Relaxed crystal structures

Cd5TeS4 (I-4m2), relaxed in HSE06:
{"group": "I-4m2", "cell": {"a": 4.27, "c": 29.932}, "sites": [["Cd", "2a", 0, 0, 0], ["Cd", "4e", 0, 0, 0.1899], ["Cd", "4e", 0, 0, 0.4054], ["Te", "2c", 0, 0.5, 0.25], ["S", "4f", 0, 0.5, 0.0473], ["S", "4f", 0, 0.5, 0.6421]]}

Cd5TeS4 (Cm), relaxed in HSE06:
{"group": "Cm", "cell": {"a": 36.928, "b": 4.261, "c": 6.931, "beta": 89.88}, "sites": [["Cd", "2a", 0, 0, 0.98], ["Cd", "2a", 0.2013, 0, 0.9803], ["Cd", "2a", 0.3993, 0, 0.0227], ["Cd", "2a", 0.6002, 0, 0.0222], ["Cd", "2a", 0.8014, 0, 0.023], ["Cd", "2a", 0.0707, 0, 0.5275], ["Cd", "2a", 0.2739, 0, 0.5278], ["Cd", "2a", 0.46, 0, 0.5268], ["Cd", "2a", 0.6632, 0, 0.5264], ["Cd", "2a", 0.8671, 0, 0.5265], ["Te", "2a", -0.0001, 0, 0.3856], ["Te", "2a", 0.2031, 0, 0.3858], ["S", "2a", 0.3964, 0, 0.3941], ["S", "2a", 0.5997, 0, 0.393], ["S", "2a", 0.803, 0, 0.3945], ["S", "2a", 0.0683, 0, 0.8959], ["S", "2a", 0.2697, 0, 0.8962], ["S", "2a", 0.4645, 0, 0.8918], ["S", "2a", 0.6657, 0, 0.8921], ["S", "2a", 0.8674, 0, 0.8979]]}

Mg4TeSe3 (R3m), relaxed in HSE06:
{"group": "R3m", "cell": {"a": 4.297, "c": 42.162}, "sites": [["Mg", "3a", 0, 0, 0], ["Mg", "3a", 0, 0, 0.2405], ["Mg", "3a", 0, 0, 0.4937], ["Mg", "3a", 0, 0, 0.7468], ["Te", "3a", 0, 0, 0.3067], ["Se", "3a", 0, 0, 0.0611], ["Se", "3a", 0, 0, 0.5549], ["Se", "3a", 0, 0, 0.808]]}

Mg4TeSe3 (P-43m), relaxed in HSE06:
{"group": "P-43m", "cell": {"a": 6.079}, "sites": [["Mg", "4e", 0.2603, 0.2603, 0.2603], ["Te", "1a", 0, 0, 0], ["Se", "3c", 0, 0.5, 0.5]]}

BaS3 (P-421m), relaxed in HSE06:
{"group": "P-42_1m", "cell": {"a": 6.912, "c": 4.209}, "sites": [["Ba", "2a", 0, 0, 0], ["S", "2c", 0, 0.5, 0.2085], ["S", "4e", 0.1784, 0.6784, 0.4724]]}

BaS (Fm-3m), relaxed in HSE06:
{"group": "Fm-3m", "cell": {"a": 6.409}, "sites": [["Ba", "4a", 0, 0, 0], ["S", "4b", 0.5, 0.5, 0.5]]}

Mg2CdSe3 (Cc), relaxed in HSE06:
{"group": "Cc", "cell": {"a": 7.365, "b": 12.756, "c": 7.371, "beta": 109.5}, "sites": [["Mg", "4a", 0, 0.0829, 0], ["Mg", "4a", 0.0016, 0.2487, 0.5], ["Cd", "4a", 0.0015, 0.4149, 0.0007], ["Se", "4a", 0.3708, 0.0873, 0.1185], ["Se", "4a", 0.373, 0.255, 0.6287], ["Se", "4a", 0.3846, 0.4168, 0.1289]]}

MgHgSe2 (Pmn21), relaxed in HSE06:
{"group": "Pmn2_1", "cell": {"a": 4.303, "b": 8.541, "c": 6.062}, "sites": [["Mg", "2a", 0, 0.1226, 0], ["Hg", "2a", 0, 0.6324, 0.0039], ["Se", "2a", 0, 0.37, 0.2438], ["Se", "2a", 0, 0.885, 0.264]]}

MgSe (F-43m), relaxed in HSE06:
{"group": "F-43m", "cell": {"a": 5.957}, "sites": [["Mg", "4a", 0, 0, 0], ["Se", "4c", 0.25, 0.25, 0.25]]}
